Relaxed structures from a DFT study of interstitial H in amorphous Ga-Zn oxide (Ga:Zn = 1:2)

They can include metastable forms and reference structures, such as a clean host or a free molecule. Learned potentials proposed many of the starting structures, and made any amorphous part.

A periodic cell (Ga24HO84Zn48, charge -1), relaxed in HSE06:
157
Lattice="12.5613 0 0 0 12.5613 0 0 0 12.5613" pbc="T T T"
Zn 0.462 3.974 0.014
O 4.769 2.67 0.163
Ga 6.973 10.893 0.248
O 5.498 11.949 0.311
Zn 6.476 3.591 0.542
O 6.506 9.138 0.49
O 2.443 12.091 0.463
O 2.992 9.335 0.624
O 11.064 10.529 0.59
O 7.623 1.753 0.667
Ga 8.86 6.283 0.949
O 10.465 7.126 0.921
O 0.663 7.564 0.856
H 11.92 10.355 1.101
O 9.101 4.448 1.267
Zn 4.721 8.898 1.285
O 8.287 11.491 1.364
Zn 3.324 2.585 1.489
Zn 10.826 3.686 1.629
Zn 4.072 11.931 1.599
O 12.402 4.893 1.694
Ga 11.985 6.7 1.879
Zn 1.596 8.923 1.926
Zn 1.026 11.482 1.852
Ga 9.973 11.254 1.986
O 4.633 7.198 2.088
Ga 8.021 0.831 2.225
O 6.449 4.482 2.225
O 9.968 0.539 2.361
O 0.46 0.847 2.396
Zn 6.232 6.406 2.403
O 8.075 6.895 2.461
O 4.577 10.376 2.694
O 3.724 0.943 2.776
Ga 8.14 4.175 2.846
O 2.234 2.99 3.05
O 6.637 0.024 3.141
Ga 11.45 1.161 3.297
Zn 0.547 3.998 3.307
O 8.023 2.407 3.398
O 11.356 3 3.437
O 10.475 10.398 3.501
Ga 1.968 0.993 3.559
O 11.967 7.247 3.596
Zn 3.742 7.25 3.74
O 2.027 8.136 3.698
Ga 6.004 10.966 3.711
O 1.772 11.59 3.742
Zn 5.119 0.869 4.12
O 9.147 4.885 4.205
O 7.13 9.65 4.201
Zn 12.366 11.116 4.217
Zn 8.719 6.77 4.3
Zn 3.244 10.461 4.31
Zn 3.039 4.107 4.375
O 1.336 5.133 4.618
O 4.283 5.522 4.555
Ga 0.955 6.923 4.733
Zn 8.951 10.233 4.7
O 11.483 0.278 4.916
O 6.793 6.74 4.928
Zn 10.363 3.628 5.042
Zn 11.315 8.506 4.998
O 4.818 11.607 5.019
O 4.546 8.557 5.146
Ga 7.584 2.555 5.209
O 1.568 1.343 5.316
Ga 6.35 8.462 5.342
O 9.39 8.36 5.372
O 6.081 1.622 5.54
Ga 5.697 5.466 5.668
O 12.389 9.952 5.726
O 9.212 2.28 5.936
O 8.474 11.61 5.922
Zn 9.794 0.392 6.032
O 6.856 4.108 6.087
O 12.107 7.033 6.154
O 3.462 3.479 6.252
O 2.197 7.183 6.293
O 2.784 10.267 6.39
Zn 0.031 0.73 6.609
Ga 3.415 8.511 6.598
Ga 2.536 1.952 6.72
O 11.274 4.109 6.712
Zn 2.93 5.382 6.793
Zn 5.183 2.575 6.878
Zn 4.277 11.613 6.878
Ga 10.973 5.883 7.05
Ga 1.021 10.336 7.049
O 9.151 6.252 7.096
Ga 8.775 8.073 7.116
O 6.995 8.556 7.082
O 3.876 0.905 7.421
O 4.87 5.776 7.369
Zn 7.325 11.443 7.39
O 10.864 0.933 7.625
Zn 7.943 4.821 7.596
Zn 0.74 7.128 7.845
O 1.142 2.079 7.874
O 0.789 11.937 7.859
Zn 10.188 2.749 7.982
Zn 0.323 3.804 8.041
O 1.58 5.265 8.188
O 4.145 8.399 8.228
O 5.645 11.49 8.285
O 1.051 9.022 8.374
Zn 5.895 7.623 8.511
O 9.484 8.763 8.63
O 5.5 3.058 8.674
O 8.578 3.451 8.706
O 11.612 6.354 8.708
O 8.652 11.562 8.821
Ga 5.141 4.815 8.967
Zn 10.463 12.397 9.07
Zn 1.446 0.634 9.227
O 6.791 5.723 9.238
Zn 4.681 0.763 9.257
O 11.572 3.304 9.397
Zn 2.886 8.906 9.595
Zn 7.162 2.666 9.661
Zn 10.284 7.415 9.782
Zn 12.448 9.591 9.799
Ga 9.044 10.089 9.935
Zn 5.607 10.368 9.936
Zn 2.184 5.577 10.017
O 6.319 8.551 10.121
O 10.854 10.814 10.134
Zn 11.37 4.994 10.243
O 6.308 1.064 10.345
O 3.061 1.25 10.29
O 3.872 4.709 10.262
Zn 7.986 0.11 10.351
O 3.725 10.45 10.436
O 2.133 7.439 10.548
O 9.67 5.792 10.637
O 9.595 1.129 10.692
Ga 7.938 5.338 10.692
Zn 11.421 1.981 10.775
O 0.232 0.641 10.883
O 11.768 8.123 10.937
O 7.441 10.921 11.01
Zn 3.564 3.018 11.136
O 0.501 5.39 11.242
O 0.958 10.387 11.207
O 9.004 8.791 11.304
O 7.506 3.7 11.392
Ga 0.696 7.252 11.628
Ga 7.239 8.239 11.634
Zn 12.036 11.555 11.573
Zn 1.849 1.013 11.948
Ga 2.632 10.556 11.903
Zn 9.088 2.52 12.084
O 7.532 6.477 12.178
Zn 5.898 1.123 12.263
O 11.092 3.017 12.402
Zn 10.604 8.702 12.39
O 2.029 2.869 12.513

A periodic cell (Ga24HO84Zn48, charge -1), relaxed in r2SCAN:
157
Lattice="12.5613 0 0 0 12.5613 0 0 0 12.5613" pbc="T T T"
O 4.752 2.657 0.043
Zn 0.427 4.019 0.042
Zn 10.457 8.785 0.008
Ga 7.083 10.967 0.339
O 5.497 11.911 0.331
O 2.351 12.181 0.434
Zn 6.467 3.541 0.473
O 7.578 1.727 0.629
O 6.58 9.202 0.593
O 2.951 9.419 0.63
Ga 8.838 6.199 0.948
O 10.461 6.977 0.874
O 0.658 7.691 0.969
O 11.481 11.887 0.955
Zn 4.728 8.989 1.21
O 9.068 4.341 1.261
Zn 3.353 2.705 1.366
O 8.478 11.601 1.382
H 10.499 0.504 1.545
Ga 10.161 10.578 1.512
Zn 3.994 11.927 1.549
Zn 0.755 11.868 1.614
Zn 10.826 3.642 1.708
O 12.395 4.926 1.748
Ga 11.96 6.744 1.911
O 4.593 7.27 1.992
Zn 1.73 8.92 2.06
Ga 8.025 0.79 2.192
O 10.052 1.097 2.226
O 6.365 4.408 2.154
Zn 6.119 6.315 2.209
O 7.981 6.736 2.476
O 0.528 1.033 2.567
O 3.693 0.999 2.692
O 4.432 10.373 2.685
Ga 8.059 4.139 2.833
O 2.329 3.233 2.979
O 1.288 10.725 3.111
O 6.577 12.54 3.091
Ga 11.481 1.295 3.444
O 7.927 2.366 3.394
Zn 0.556 4.197 3.391
O 10.437 10.502 3.377
Ga 2.058 1.422 3.487
O 11.44 3.135 3.599
O 12.027 7.284 3.647
Zn 3.885 7.33 3.74
Ga 5.863 10.954 3.709
O 2.143 8.143 3.821
Zn 5.097 0.897 4.065
O 9.049 4.853 4.221
O 7.066 9.694 4.192
Zn 2.977 10.408 4.207
Zn 12.171 11.025 4.157
Zn 8.659 6.757 4.312
Zn 3.177 4.279 4.352
O 4.528 5.568 4.371
Zn 8.925 10.311 4.534
O 1.439 5.192 4.738
Ga 0.994 6.986 4.832
O 4.601 11.649 4.925
O 11.45 0.272 4.955
Zn 10.298 3.693 5.123
Zn 11.273 8.475 5.067
O 1.759 1.072 5.225
Ga 7.54 2.545 5.214
O 4.606 8.54 5.211
O 6.925 6.823 5.274
O 9.346 8.4 5.322
O 6.011 1.627 5.528
Ga 6.404 8.556 5.455
Ga 5.724 5.52 5.72
O 12.299 9.971 5.76
O 9.177 2.266 5.932
O 8.457 11.546 5.926
Zn 9.703 0.374 6.112
O 6.822 4.096 6.13
O 3.435 3.488 6.188
O 12.11 7.054 6.224
O 2.696 10.262 6.298
O 2.181 7.209 6.407
Zn 12.523 0.707 6.609
Ga 2.55 1.92 6.636
Ga 3.417 8.54 6.608
O 11.22 4.154 6.782
Zn 4.25 11.625 6.816
Zn 5.181 2.618 6.898
Zn 2.831 5.346 6.852
O 9.15 6.33 7.145
Ga 8.813 8.17 7.114
Ga 0.96 10.333 7.062
Ga 10.963 5.933 7.156
O 7.053 8.828 7.198
O 4.761 5.786 7.332
O 3.867 0.909 7.416
Zn 7.309 11.25 7.411
Zn 7.943 4.888 7.579
O 10.814 0.969 7.653
O 1.078 2.086 7.701
O 0.77 11.961 7.831
Zn 0.725 7.177 7.956
Zn 10.154 2.78 8.053
Zn 0.298 3.807 8.061
O 4.153 8.48 8.248
O 1.533 5.27 8.273
O 5.583 11.46 8.275
O 1.006 9.087 8.452
Zn 5.924 7.764 8.583
O 9.58 8.841 8.61
O 5.436 3.13 8.698
O 8.521 3.497 8.695
O 11.604 6.43 8.807
O 8.62 11.584 8.828
Ga 5.098 4.905 8.955
Zn 10.447 12.44 9.112
Zn 1.423 0.68 9.152
Zn 4.663 0.696 9.226
O 6.748 5.837 9.205
O 11.565 3.352 9.432
Zn 7.114 2.671 9.636
Zn 2.863 8.954 9.605
Zn 10.223 7.471 9.891
Zn 12.379 9.635 9.896
Ga 9.042 10.117 9.957
Zn 5.56 10.444 10.009
Zn 2.126 5.649 10.11
O 3.039 1.301 10.208
O 10.809 10.889 10.206
O 6.271 1.051 10.307
O 3.844 4.81 10.276
Zn 11.366 5.043 10.308
O 6.147 8.6 10.274
Zn 7.986 0.148 10.361
O 3.642 10.552 10.426
O 9.626 5.778 10.644
O 2.059 7.534 10.591
O 9.564 1.221 10.69
Ga 7.883 5.376 10.673
O 0.237 0.693 10.771
Zn 11.415 2.016 10.809
Zn 3.572 3.054 11.011
O 11.669 8.207 11.078
O 7.473 10.955 11.067
O 8.958 8.688 11.196
O 7.467 3.719 11.349
O 0.47 5.494 11.329
O 0.828 10.441 11.336
Ga 0.632 7.378 11.72
Ga 7.212 8.267 11.696
Zn 11.918 11.691 11.661
Zn 1.833 1.093 11.841
Ga 2.54 10.61 11.889
Zn 9.073 2.59 12.12
Zn 5.871 1.077 12.229
O 7.469 6.471 12.21
O 11.125 3.067 12.432
O 2.014 2.935 12.458

A periodic cell (Ga24HO84Zn48, charge -1), relaxed in HSE06:
157
Lattice="12.5613 0 0 0 12.5613 0 0 0 12.5613" pbc="T T T"
Zn 0.434 4.026 0.043
Zn 10.46 8.778 0.003
O 4.76 2.66 0.05
Ga 7.084 10.964 0.343
O 5.509 11.92 0.343
O 2.35 12.18 0.427
Zn 6.474 3.538 0.472
O 7.585 1.728 0.631
O 6.572 9.205 0.583
O 2.95 9.432 0.641
O 10.459 6.976 0.887
Ga 8.834 6.214 0.968
O 0.652 7.688 0.964
O 11.483 11.891 0.958
Zn 4.723 8.981 1.217
O 9.068 4.362 1.276
Zn 3.357 2.705 1.371
O 8.474 11.601 1.383
Ga 10.163 10.584 1.52
Zn 3.995 11.925 1.545
H 10.495 0.49 1.559
Zn 0.759 11.872 1.617
Zn 10.826 3.667 1.701
O 12.399 4.934 1.744
Ga 11.961 6.749 1.912
O 4.59 7.263 1.995
O 6.377 4.419 2.146
Zn 1.728 8.911 2.062
Ga 8.022 0.784 2.191
O 10.05 1.077 2.239
Zn 6.123 6.32 2.195
O 7.974 6.77 2.476
O 0.534 1.032 2.577
O 3.693 1.001 2.692
O 4.435 10.377 2.689
Ga 8.056 4.129 2.831
O 2.334 3.229 2.985
O 1.285 10.724 3.112
O 6.587 12.528 3.097
Ga 11.485 1.297 3.437
O 7.91 2.364 3.389
Zn 0.561 4.189 3.377
O 10.434 10.497 3.382
Ga 2.064 1.423 3.486
O 11.44 3.134 3.587
O 12.03 7.285 3.645
Zn 3.884 7.319 3.743
Ga 5.861 10.948 3.712
O 2.14 8.127 3.818
Zn 5.109 0.883 4.062
O 9.038 4.85 4.213
O 7.057 9.694 4.21
Zn 2.976 10.415 4.206
Zn 12.166 11.022 4.164
Zn 8.641 6.754 4.312
Zn 3.16 4.281 4.367
O 4.519 5.561 4.388
Zn 8.921 10.304 4.546
O 1.426 5.191 4.727
Ga 0.993 6.978 4.824
O 11.461 0.281 4.948
O 4.606 11.645 4.926
Zn 10.296 3.693 5.111
Zn 11.273 8.471 5.07
O 1.777 1.081 5.221
Ga 7.537 2.548 5.21
O 4.605 8.531 5.217
O 6.913 6.819 5.275
O 9.347 8.395 5.331
O 6.005 1.646 5.519
Ga 6.398 8.549 5.46
Ga 5.72 5.517 5.724
O 12.302 9.968 5.765
O 9.177 2.263 5.904
O 8.461 11.553 5.929
Zn 9.713 0.38 6.096
O 6.821 4.099 6.125
O 3.424 3.494 6.199
O 12.107 7.044 6.214
O 2.696 10.256 6.298
O 2.179 7.206 6.399
Zn 12.523 0.703 6.615
Ga 2.548 1.923 6.637
Ga 3.411 8.537 6.603
O 11.218 4.16 6.773
Zn 4.245 11.637 6.817
Zn 5.173 2.637 6.888
Zn 2.841 5.358 6.874
O 9.15 6.327 7.145
Ga 8.809 8.162 7.115
Ga 0.964 10.332 7.061
Ga 10.959 5.933 7.15
O 7.05 8.805 7.197
O 4.772 5.772 7.344
O 3.868 0.921 7.414
Zn 7.315 11.266 7.415
O 10.812 0.961 7.649
Zn 7.945 4.881 7.584
O 1.078 2.091 7.695
O 0.793 11.962 7.819
Zn 0.717 7.181 7.939
Zn 10.169 2.78 8.045
Zn 0.3 3.813 8.051
O 4.141 8.464 8.242
O 1.533 5.276 8.279
O 5.583 11.461 8.27
O 1.003 9.089 8.448
Zn 5.917 7.766 8.584
O 9.572 8.839 8.606
O 5.442 3.126 8.696
O 8.522 3.468 8.665
O 11.603 6.431 8.792
O 8.614 11.575 8.84
Ga 5.106 4.895 8.966
Zn 10.422 12.447 9.118
Zn 1.415 0.69 9.15
Zn 4.668 0.729 9.222
O 6.747 5.823 9.223
O 11.571 3.358 9.428
Zn 7.119 2.684 9.64
Zn 2.861 8.947 9.603
Zn 10.224 7.473 9.883
Zn 12.384 9.634 9.905
Ga 9.052 10.112 9.957
Zn 5.548 10.437 10
Zn 2.135 5.66 10.112
O 3.038 1.313 10.206
O 10.81 10.887 10.201
O 6.281 1.056 10.308
O 3.845 4.805 10.274
Zn 11.37 5.053 10.294
O 6.148 8.599 10.272
Zn 7.981 0.133 10.372
O 3.636 10.537 10.438
O 9.621 5.776 10.611
O 2.062 7.535 10.607
O 9.569 1.21 10.682
Ga 7.883 5.387 10.688
O 0.232 0.7 10.769
Zn 11.415 2.029 10.808
Zn 3.569 3.06 11.032
O 11.675 8.197 11.071
O 7.479 10.947 11.078
O 8.956 8.689 11.191
O 0.472 5.492 11.327
O 0.826 10.447 11.34
O 7.484 3.725 11.351
Ga 0.631 7.37 11.721
Ga 7.214 8.279 11.691
Zn 11.913 11.693 11.659
Zn 1.835 1.09 11.83
Ga 2.533 10.605 11.894
Zn 9.079 2.576 12.113
Zn 5.874 1.08 12.227
O 7.483 6.485 12.214
O 11.123 3.067 12.435
O 2.017 2.929 12.467
